Relaxed surfaces of InAgS2 (R3m)

Miller indices refer to the conventional cell with roughly a = 3.8 Å, c = 20.8 Å. A slab's termination, or an adsorbate's site, needn't be the most stable one. Unless it was free, the lattice is the bulk crystal's, which may come from another functional.

A (10-11) slab (5 Ag, 5 In and 10 S atoms), relaxed in r2SCAN with the first 7 atoms held:
20
Lattice="3.8247 0 0 -1.9124 7.0072 0 0 0 29.2061" pbc="T T F"
S 0 2.24 12.193
S 0 6.549 13.742
Ag 0 4.156 14.124
In 0 1.041 14.621
S 1.912 2.761 15.464
S 0 0.064 17.013
Ag 1.912 4.678 17.395
S -0.327 5.62 6.964
In 1.624 6.768 8.128
Ag -0.86 3.622 8.175
S 1.9 1.591 8.846
S 1.86 5.983 10.529
Ag 1.937 3.611 10.995
In 1.877 0.516 11.36
In 1.911 1.511 17.974
S 0.022 3.311 18.619
S 1.882 0.746 20.426
In 0.294 2.647 21.058
Ag -1.087 5.733 21.067
S 2.241 3.738 22.26

A (11-20) slab (7 Ag, 7 In and 14 S atoms), relaxed in r2SCAN with the first 12 atoms held:
28
Lattice="6.6246 0 0 2.2082 6.9197 0 0 0 25.8741" pbc="T T F"
S 2.208 1.563 11.025
Ag 6.625 3.151 11.025
S 6.625 5.575 11.025
In 2.208 6.917 11.025
S 5.52 1.563 12.937
Ag 3.312 3.151 12.937
S 3.312 5.575 12.937
In 5.52 6.917 12.937
S 2.208 1.563 14.849
Ag 6.625 3.151 14.849
S 6.625 5.575 14.849
In 2.208 6.917 14.849
S 6.942 5.759 6.947
S 2.121 1.4 7.002
Ag 1.257 3.596 7.44
In 6.683 0.211 7.486
In 5.65 6.902 8.911
S 3.451 5.591 9.139
S 5.447 1.648 9.174
Ag 3.248 3.274 9.633
Ag 3.248 3.274 16.241
S 5.447 1.648 16.7
S 3.451 5.591 16.735
In 5.65 6.902 16.963
In 6.683 0.211 18.388
Ag 1.257 3.596 18.434
S 2.121 1.4 18.872
S 6.942 5.759 18.927

A (10-14) slab (12 Ag, 12 In and 24 S atoms), relaxed in r2SCAN with the first 24 atoms held:
48
Lattice="7.6494 0 0 0 8.2089 0 0 0 31.1525" pbc="T T F"
S 0 0.055 11.48
S 3.825 0.055 11.48
In 1.912 1.78 11.689
In 5.737 1.78 11.689
S 0 3.694 11.777
S 3.825 3.694 11.777
Ag 0 6.22 12.784
Ag 3.825 6.22 12.784
S 1.912 1.837 14.272
S 5.737 1.837 14.272
In 0 3.562 14.481
In 3.825 3.562 14.481
S 1.912 5.476 14.569
S 5.737 5.476 14.569
Ag 1.912 8.002 15.576
Ag 5.737 8.002 15.576
S 0 3.619 17.064
S 3.825 3.619 17.064
In 1.912 5.344 17.273
In 5.737 5.344 17.273
S 0 7.258 17.361
S 3.825 7.258 17.361
Ag 0 1.575 18.368
Ag 3.825 1.575 18.368
S 2.017 6.55 8.272
S 5.632 6.55 8.272
Ag 0 2.12 8.531
S 2.233 2.089 9.029
S 5.416 2.089 9.029
In 3.825 8.2 8.968
In 0 7.64 9.075
Ag 2.359 4.664 9.804
Ag 5.29 4.664 9.804
S 1.914 5.405 19.875
S 5.735 5.405 19.875
S 1.898 0.856 20.095
S 5.751 0.856 20.095
In 0 7.142 20.094
In 3.825 7.149 20.121
Ag 2.426 3.712 21.502
Ag 5.223 3.712 21.502
In 1.948 0.791 22.649
In 5.702 0.791 22.649
S 0 7.072 22.667
S 3.825 7.269 22.742
Ag 0 4.617 22.887
S 3.825 2.603 23.221
S 0 2.247 23.447

A (10-17) slab (7 Ag, 7 In and 14 S atoms), relaxed in r2SCAN with the first 12 atoms held:
28
Lattice="3.8247 0 0 -1.9124 10.3737 0 0 0 28.35" pbc="T T F"
S 1.912 4.836 11.619
Ag 1.912 7.54 11.909
In 0 2.969 12.049
S 1.912 1.251 12.312
S 0 7.304 13.828
Ag 0 10.008 14.118
In 1.912 5.437 14.258
S 0 3.719 14.522
S 1.912 9.771 16.038
Ag 0 2.102 16.328
In 0 7.904 16.468
S 1.912 6.186 16.731
S 0.3 10.18 7.095
S 0.709 6.691 7.406
In -1.274 8.326 7.648
Ag 0.984 1.778 7.765
S -0.475 2.676 9.438
Ag 1.163 5.692 9.518
In 2.389 0.399 9.838
S -1.456 9.114 10.123
S 1.941 1.851 18.135
Ag 1.096 4.429 18.279
In -1.852 10.353 18.718
S 0.041 8.625 18.964
Ag 0.009 6.478 19.975
In 2.041 2.464 20.634
S 0.125 4.241 20.732
S 0.105 0.825 21.151
